Relaxed crystal structures

SrCaNp2O8 (C2/m), relaxed in r2SCAN:
{"group": "C2/m", "cell": {"a": 6.385, "b": 4.189, "c": 12.069, "beta": 98.89}, "sites": [["Sr", "2a", 0, 0, 0], ["Ca", "2d", 0, 0.5, 0.5], ["Np", "4i", 0.2511, 0, 0.7424], ["O", "4i", 0.0572, 0, 0.2168], ["O", "4i", 0.1824, 0, 0.5798], ["O", "4i", 0.3222, 0, 0.906], ["O", "4i", 0.4388, 0, 0.2994]]}

SrLa2Sc2O7 (I4/mmm), relaxed in r2SCAN:
{"group": "I4/mmm", "cell": {"a": 4.054, "c": 20.765}, "sites": [["Sr", "2b", 0, 0, 0.5], ["La", "4e", 0, 0, 0.3173], ["Sc", "4e", 0, 0, 0.0976], ["O", "2a", 0, 0, 0], ["O", "8g", 0, 0.5, 0.1073], ["O", "4e", 0, 0, 0.2074]]}

SrLa2BeO5 (I4/mcm), relaxed in r2SCAN:
{"group": "I4/mcm", "cell": {"a": 6.817, "c": 10.423}, "sites": [["Sr", "4a", 0, 0, 0.25], ["La", "8h", 0.1744, 0.6744, 0], ["Be", "4b", 0, 0.5, 0.25], ["O", "4c", 0, 0, 0], ["O", "16l", 0.366, 0.866, 0.1483]]}

SrY2BeO5 (I4/mcm), relaxed in r2SCAN:
{"group": "I4/mcm", "cell": {"a": 6.401, "c": 10.313}, "sites": [["Sr", "4a", 0, 0, 0.25], ["Y", "8h", 0.1737, 0.6737, 0], ["Be", "4b", 0, 0.5, 0.25], ["O", "4c", 0, 0, 0], ["O", "16l", 0.3635, 0.8635, 0.1421]]}

SrLu2BeO5 (I4/mcm), relaxed in r2SCAN:
{"group": "I4/mcm", "cell": {"a": 6.278, "c": 10.27}, "sites": [["Sr", "4a", 0, 0, 0.25], ["Lu", "8h", 0.1737, 0.6737, 0], ["Be", "4b", 0, 0.5, 0.25], ["O", "4c", 0, 0, 0], ["O", "16l", 0.3625, 0.8625, 0.1404]]}

SrHfO3 (I4/mcm), relaxed in r2SCANh:
{"group": "I4/mcm", "cell": {"a": 5.734, "c": 8.281}, "sites": [["Sr", "4b", 0, 0.5, 0.25], ["Hf", "4c", 0, 0, 0], ["O", "4a", 0, 0, 0.25], ["O", "8h", 0.1959, 0.6959, 0]]}

SrY2Sc2O7 (I4/mmm), relaxed in r2SCAN:
{"group": "I4/mmm", "cell": {"a": 3.982, "c": 20.434}, "sites": [["Sr", "2b", 0, 0, 0.5], ["Y", "4e", 0, 0, 0.3055], ["Sc", "4e", 0, 0, 0.0971], ["O", "2a", 0, 0, 0], ["O", "8g", 0, 0.5, 0.1132], ["O", "4d", 0, 0.5, 0.25]]}

SrSc2ThO6 (P4/nbm), relaxed in r2SCAN:
{"group": "P4/nbm", "origin": 1, "cell": {"a": 5.663, "c": 8.185}, "sites": [["Th", "2c", 0, 0.5, 0], ["Sr", "2d", 0, 0.5, 0.5], ["Sc", "4g", 0, 0, 0.2515], ["O", "2a", 0, 0, 0], ["O", "2b", 0, 0, 0.5], ["O", "8m", 0.1788, 0.6788, 0.2258]]}

SrSc2ThO6 (I-42m), relaxed in r2SCAN:
{"group": "I-42m", "cell": {"a": 5.652, "c": 8.206}, "sites": [["Th", "2a", 0, 0, 0], ["Sr", "2b", 0, 0, 0.5], ["Sc", "4d", 0, 0.5, 0.25], ["O", "4c", 0, 0.5, 0], ["O", "8i", 0.1761, 0.1761, 0.2258]]}

SrY2BeO5 (Ima2), relaxed in r2SCAN:
{"group": "Ima2", "cell": {"a": 8.922, "b": 8.01, "c": 6.533}, "sites": [["Sr", "4b", 0.25, 0.0898, 0.96], ["Y", "8c", 0.9469, 0.2022, 0.2905], ["Be", "4b", 0.25, 0.4609, 0.0336], ["O", "4a", 0, 0, 0.0573], ["O", "8c", 0.0981, 0.3386, 0.0735], ["O", "4b", 0.25, 0.6372, 0.1862], ["O", "4b", 0.25, 0.5316, 0.8078]]}

SrY2BeO5 (P-1), relaxed in r2SCAN:
{"group": "P-1", "cell": {"a": 7.766, "b": 3.447, "c": 9.197, "alpha": 87.75, "beta": 92.58, "gamma": 88.8}, "sites": [["Sr", "2i", 0.2748, 0.8286, 0.4676], ["Y", "2i", 0.0502, 0.2646, 0.8333], ["Y", "2i", 0.3493, 0.2462, 0.1092], ["Be", "2i", 0.4043, 0.3913, 0.7224], ["O", "2i", 0.1106, 0.2136, 0.2532], ["O", "2i", 0.1654, 0.7463, -0.0054], ["O", "2i", 0.226, 0.3128, 0.6521], ["O", "2i", 0.4624, 0.2596, 0.8808], ["O", "2i", 0.5331, 0.6771, 0.6541]]}
